Relaxed crystal structures

HoFe6Ga6 (Immm), relaxed in r2SCAN:
{"group": "Immm", "cell": {"a": 5.003, "b": 8.536, "c": 8.606}, "sites": [["Ho", "2a", 0, 0, 0], ["Fe", "4h", 0, 0.258, 0.5], ["Fe", "8k", 0.25, 0.25, 0.25], ["Ga", "4g", 0, 0.3332, 0], ["Ga", "4i", 0, 0, 0.3453], ["Ga", "4j", 0.5, 0, 0.1869]]}

Zr3TaFe8 (R3m), relaxed in r2SCAN:
{"group": "R3m", "cell": {"a": 4.974, "c": 24.385}, "sites": [["Zr", "3a", 0, 0, 0], ["Zr", "3a", 0, 0, 0.1258], ["Zr", "3a", 0, 0, 0.502], ["Ta", "3a", 0, 0, 0.6261], ["Fe", "3a", 0, 0, 0.3132], ["Fe", "3a", 0, 0, 0.8135], ["Fe", "9b", 0.1672, 0.8328, 0.3956], ["Fe", "9b", 0.1665, 0.8335, 0.8979]]}

Mg3Fe8Cd (R3m), relaxed in r2SCAN:
{"group": "R3m", "cell": {"a": 4.98, "c": 24.408}, "sites": [["Mg", "3a", 0, 0, 0], ["Mg", "3a", 0, 0, 0.1249], ["Mg", "3a", 0, 0, 0.4999], ["Cd", "3a", 0, 0, 0.6251], ["Fe", "3a", 0, 0, 0.3128], ["Fe", "3a", 0, 0, 0.8124], ["Fe", "9b", 0.1661, 0.8339, 0.396], ["Fe", "9b", 0.1664, 0.8336, 0.8955]]}

Fe4AlGe (F-43m), relaxed in r2SCAN:
{"group": "F-43m", "cell": {"a": 6.835}, "sites": [["Al", "4a", 0, 0, 0], ["Ge", "4c", 0.25, 0.25, 0.25], ["Fe", "16e", 0.6252, 0.6252, 0.6252]]}

ZrFe6Ge4 (R-3m), relaxed in r2SCAN:
{"group": "R-3m", "cell": {"a": 5.095, "c": 20.052}, "sites": [["Zr", "3a", 0, 0, 0], ["Fe", "18h", 0.1632, 0.8368, 0.4366], ["Ge", "6c", 0, 0, 0.131], ["Ge", "6c", 0, 0, 0.3329]]}
